Relaxed structures: Fm-3m ThO2(111) on Fd-3m Si(111)

7 cells of ThO2(111) on 7 of Si(111), with [3-2-1] along [2-31]; the film is strained by −2.8% and −2.8% in the plane and +3.3% along its normal. The learned potential PET-MAD placed the film on the substrate, for up to three pairs of terminations. DFT then relaxed up to 6 Å on each side of the interface, with the rest of the substrate held and the rest of the film rigid, and the same atoms of each slab alone.

The interface (7 H, 84 O, 112 Si and 42 Th atoms), relaxed in r2SCAN+rVV10:
245
Lattice="-1.9202 9.9774 0 -7.6806 -6.6516 0 0 0 60.48" pbc="T T F"
H -5.749 -3.32 7.931
H -7.669 0.006 7.931
H -3.829 0.006 7.931
H -9.589 3.332 7.931
H -5.749 3.332 7.931
H -1.909 3.332 7.931
H -3.829 6.657 7.931
Si -5.752 -3.322 9.425
Si -7.672 0.004 9.425
Si -3.832 0.004 9.425
Si -9.592 3.33 9.425
Si -5.752 3.33 9.425
Si -1.911 3.33 9.425
Si -3.832 6.655 9.425
Si -7.673 -2.215 10.181
Si -3.833 -2.215 10.181
Si -5.753 1.111 10.181
Si -1.913 1.111 10.181
Si -7.673 4.437 10.181
Si -3.833 4.437 10.181
Si -1.912 7.763 10.181
Si -7.671 -2.214 12.53
Si -3.831 -2.214 12.53
Si -5.751 1.112 12.53
Si -1.911 1.112 12.53
Si -7.671 4.438 12.53
Si -3.831 4.438 12.53
Si -1.911 7.764 12.53
Si -7.671 -4.431 13.31
Si -5.751 -1.106 13.31
Si -1.911 -1.106 13.31
Si -7.671 2.22 13.31
Si -3.831 2.22 13.31
Si -5.751 5.546 13.31
Si -1.91 5.546 13.31
Si -7.681 -4.434 15.657
Si -5.76 -1.109 15.657
Si -1.92 -1.109 15.657
Si -7.681 2.217 15.657
Si -3.84 2.217 15.657
Si -5.76 5.543 15.657
Si -1.92 5.543 15.657
Si -5.76 -3.326 16.44
Si -7.681 0 16.44
Si -3.84 0 16.44
Si 0 0 16.44
Si -5.76 3.326 16.44
Si -1.92 3.326 16.44
Si -3.84 6.652 16.44
Si -5.76 -3.326 18.792
Si -7.681 0 18.792
Si -3.84 0 18.792
Si 0 0 18.792
Si -5.76 3.326 18.792
Si -1.92 3.326 18.792
Si -3.84 6.652 18.792
Si -7.681 -2.217 19.576
Si -3.84 -2.217 19.576
Si -5.76 1.109 19.576
Si -1.92 1.109 19.576
Si -7.681 4.434 19.576
Si -3.84 4.434 19.576
Si -1.92 7.76 19.576
Si -7.681 -2.217 21.928
Si -3.84 -2.217 21.928
Si -5.76 1.109 21.928
Si -1.92 1.109 21.928
Si -7.681 4.434 21.928
Si -3.84 4.434 21.928
Si -1.92 7.76 21.928
Si -7.681 -4.434 22.712
Si -5.76 -1.109 22.712
Si -1.92 -1.109 22.712
Si -7.681 2.217 22.712
Si -3.84 2.217 22.712
Si -5.76 5.543 22.712
Si -1.92 5.543 22.712
Si -7.681 -4.434 25.063
Si -5.76 -1.109 25.063
Si -1.92 -1.109 25.063
Si -7.681 2.217 25.063
Si -3.84 2.217 25.063
Si -5.76 5.543 25.063
Si -1.92 5.543 25.063
Si -5.76 -3.326 25.847
Si -7.681 0 25.847
Si -3.84 0 25.847
Si 0 0 25.847
Si -5.76 3.326 25.847
Si -1.92 3.326 25.847
Si -3.84 6.652 25.847
Si -5.787 -3.31 28.203
Si -7.676 0.018 28.206
Si -3.81 0.011 28.205
Si -9.581 3.315 28.205
Si -5.778 3.315 28.206
Si -1.92 3.325 28.195
Si -3.838 6.616 28.204
Si -3.839 -2.222 28.911
Si -7.717 -2.185 28.99
Si -5.739 1.1 29.001
Si -1.869 1.121 28.99
Si -3.851 4.38 28.993
Si -7.682 4.455 28.999
Si -1.934 7.746 28.996
Si -3.834 -2.224 31.227
Si -7.72 -2.098 31.355
Si -5.764 1.023 31.364
Si -1.785 1.081 31.355
Si -3.918 4.33 31.359
Si -7.599 4.462 31.361
Si -1.971 7.806 31.358
Si -7.555 -4.284 32.116
Si -3.758 2.031 32.118
Si -7.673 2.215 32.053
Si -2.106 5.566 32.116
Si -5.721 -1.193 32.17
Si -1.996 -1.108 32.16
Si -5.703 5.607 32.173
O -7.417 -3.977 33.813
O -3.562 1.755 33.816
O -2.447 5.537 33.813
O -6.917 0.189 34.584
O -6.311 3.887 34.583
O -2.134 9.216 34.58
O -3.839 -2.22 34.691
Th -5.134 -3.994 35.05
Th -4.729 -0.213 35.05
Th -3.576 7.522 35.049
Th -8.182 -1.554 35.119
Th -1.092 1.207 35.117
Th -4.167 3.664 35.117
Th -7.681 2.213 35.186
O -1.921 3.322 35.812
O -6.134 -2.021 35.932
O -2.519 -0.334 35.93
O -4.786 5.669 35.931
O -6.652 -5.56 36.002
O -5.326 1.884 36
O -1.464 6.991 36.002
O -5.147 -3.965 37.55
O -4.699 -0.218 37.549
O -3.598 7.498 37.55
O -8.241 -1.623 37.556
O -1.123 1.29 37.556
O -7.681 2.213 37.567
O -4.08 3.647 37.555
Th -6.579 -5.689 38.409
Th -6.032 -1.92 38.405
Th -2.485 -0.474 38.404
Th -5.475 1.884 38.409
Th -1.921 3.322 38.414
Th -4.926 5.708 38.405
Th -1.389 7.119 38.409
O -2.197 9.194 39.25
O -7.404 -3.655 39.261
O -3.841 -2.221 39.275
O -6.869 0.148 39.25
O -3.302 1.581 39.261
O -6.299 3.95 39.25
O -2.739 5.388 39.261
O -6.037 -1.904 40.877
O -2.471 -0.479 40.877
O -5.488 1.896 40.877
O -1.922 3.322 40.877
O -8.505 4.272 40.877
O -4.939 5.697 40.877
O -1.373 7.123 40.877
Th -7.408 -3.646 41.731
Th -3.842 -2.221 41.731
Th -6.859 0.155 41.731
Th -3.293 1.58 41.731
Th -6.31 3.956 41.731
Th -2.744 5.381 41.731
Th -2.196 9.182 41.731
O -5.214 -3.962 42.584
O -8.231 -1.587 42.584
O -4.665 -0.161 42.584
O -1.099 1.264 42.584
O -7.682 2.214 42.584
O -4.116 3.64 42.584
O -3.568 7.441 42.584
O -7.408 -3.647 44.211
O -3.842 -2.221 44.211
O -6.86 0.154 44.211
O -3.294 1.58 44.211
O -6.311 3.955 44.211
O -2.745 5.381 44.211
O -2.196 9.181 44.211
Th -5.213 -3.963 45.066
Th -8.23 -1.587 45.066
Th -4.665 -0.162 45.066
Th -1.099 1.263 45.066
Th -7.682 2.214 45.066
Th -4.116 3.639 45.066
Th -3.567 7.44 45.066
O -6.037 -1.903 45.919
O -2.47 -0.478 45.919
O -5.488 1.897 45.919
O -1.922 3.323 45.919
O -8.505 4.273 45.919
O -4.939 5.698 45.919
O -1.373 7.124 45.919
O -5.214 -3.963 47.545
O -8.231 -1.588 47.545
O -4.665 -0.162 47.545
O -1.099 1.263 47.545
O -7.683 2.213 47.545
O -4.117 3.639 47.545
O -3.568 7.439 47.545
Th -6.037 -1.905 48.412
Th -2.471 -0.479 48.412
Th -5.489 1.896 48.412
Th -1.923 3.322 48.412
Th -8.506 4.272 48.412
Th -4.94 5.697 48.412
Th -1.374 7.123 48.412
O -7.407 -3.646 49.272
O -3.842 -2.221 49.272
O -6.859 0.154 49.272
O -3.293 1.58 49.272
O -6.31 3.955 49.272
O -2.744 5.381 49.272
O -2.196 9.182 49.272
O -6.036 -1.903 50.795
O -2.47 -0.478 50.795
O -5.487 1.898 50.795
O -1.921 3.323 50.795
O -8.504 4.274 50.795
O -4.938 5.699 50.795
O -1.372 7.124 50.795
Th -7.407 -3.646 51.677
Th -3.841 -2.221 51.677
Th -6.859 0.155 51.677
Th -3.292 1.58 51.677
Th -6.31 3.956 51.677
Th -2.744 5.381 51.677
Th -2.195 9.182 51.677
O -5.215 -3.962 52.483
O -8.232 -1.587 52.483
O -4.666 -0.162 52.483
O -1.1 1.264 52.483
O -7.684 2.214 52.483
O -4.118 3.639 52.483
O -3.569 7.44 52.483

The strained slab of Fm-3m ThO2(111) alone (84 O and 42 Th atoms), relaxed in r2SCAN+rVV10:
126
Lattice="-1.9202 9.9774 0 -7.6806 -6.6516 0 0 0 32" pbc="T T F"
O -7.423 -3.651 6.893
O -3.857 -2.226 6.894
O -6.874 0.15 6.894
O -3.308 1.575 6.893
O -6.326 3.95 6.894
O -2.76 5.376 6.894
O -2.211 9.177 6.894
Th -5.229 -3.968 7.719
Th -8.246 -1.593 7.719
Th -4.68 -0.167 7.719
Th -1.114 1.258 7.719
Th -7.697 2.208 7.719
Th -4.131 3.634 7.719
Th -3.583 7.435 7.719
O -6.6 -5.71 8.578
O -6.052 -1.909 8.578
O -2.486 -0.484 8.578
O -5.503 1.892 8.578
O -1.937 3.317 8.578
O -4.954 5.693 8.578
O -1.388 7.118 8.578
O -5.229 -3.968 10.151
O -8.246 -1.592 10.151
O -4.68 -0.167 10.151
O -1.114 1.258 10.151
O -7.697 2.209 10.151
O -4.131 3.634 10.151
O -3.583 7.435 10.151
Th -6.6 -5.71 11.012
Th -6.052 -1.909 11.012
Th -2.486 -0.484 11.012
Th -5.503 1.892 11.012
Th -1.937 3.317 11.012
Th -4.954 5.693 11.012
Th -1.388 7.118 11.012
O -7.423 -3.651 11.86
O -3.857 -2.226 11.86
O -6.875 0.15 11.86
O -3.308 1.575 11.86
O -6.326 3.951 11.86
O -2.76 5.376 11.86
O -2.211 9.177 11.86
O -6.6 -5.71 13.483
O -6.052 -1.909 13.483
O -2.486 -0.484 13.483
O -5.503 1.892 13.483
O -1.937 3.317 13.483
O -4.954 5.693 13.483
O -1.388 7.118 13.483
Th -7.423 -3.651 14.338
Th -3.857 -2.225 14.338
Th -6.874 0.15 14.338
Th -3.308 1.576 14.338
Th -6.325 3.951 14.338
Th -2.759 5.376 14.338
Th -2.211 9.177 14.338
O -5.229 -3.967 15.19
O -8.246 -1.591 15.19
O -4.68 -0.166 15.19
O -1.114 1.259 15.19
O -7.697 2.21 15.19
O -4.131 3.635 15.19
O -3.583 7.436 15.19
O -7.423 -3.651 16.817
O -3.857 -2.226 16.817
O -6.875 0.15 16.817
O -3.309 1.575 16.817
O -6.326 3.951 16.817
O -2.76 5.376 16.817
O -2.211 9.177 16.817
Th -5.228 -3.968 17.672
Th -8.245 -1.592 17.672
Th -4.679 -0.167 17.672
Th -1.113 1.259 17.672
Th -7.697 2.209 17.672
Th -4.131 3.634 17.672
Th -3.582 7.435 17.672
O -6.6 -5.709 18.525
O -6.051 -1.908 18.525
O -2.486 -0.483 18.525
O -5.503 1.893 18.525
O -1.937 3.318 18.525
O -4.954 5.694 18.525
O -1.388 7.119 18.525
O -5.229 -3.968 20.152
O -8.246 -1.592 20.152
O -4.68 -0.167 20.152
O -1.114 1.258 20.152
O -7.697 2.209 20.152
O -4.131 3.634 20.152
O -3.583 7.435 20.152
Th -6.601 -5.71 21.018
Th -6.052 -1.909 21.018
Th -2.486 -0.484 21.018
Th -5.504 1.892 21.018
Th -1.938 3.317 21.018
Th -4.955 5.693 21.018
Th -1.389 7.118 21.018
O -7.423 -3.651 21.878
O -3.857 -2.226 21.878
O -6.874 0.15 21.878
O -3.308 1.575 21.878
O -6.325 3.951 21.878
O -2.759 5.376 21.878
O -2.211 9.177 21.878
O -6.599 -5.708 23.401
O -6.051 -1.907 23.401
O -2.485 -0.482 23.401
O -5.502 1.893 23.401
O -1.936 3.319 23.401
O -4.953 5.694 23.401
O -1.387 7.12 23.401
Th -7.422 -3.651 24.283
Th -3.856 -2.226 24.283
Th -6.874 0.15 24.283
Th -3.307 1.575 24.283
Th -6.325 3.951 24.283
Th -2.759 5.376 24.283
Th -2.21 9.177 24.283
O -5.23 -3.967 25.089
O -8.247 -1.591 25.089
O -4.681 -0.166 25.089
O -1.115 1.259 25.089
O -7.699 2.209 25.089
O -4.133 3.635 25.089
O -3.584 7.436 25.089
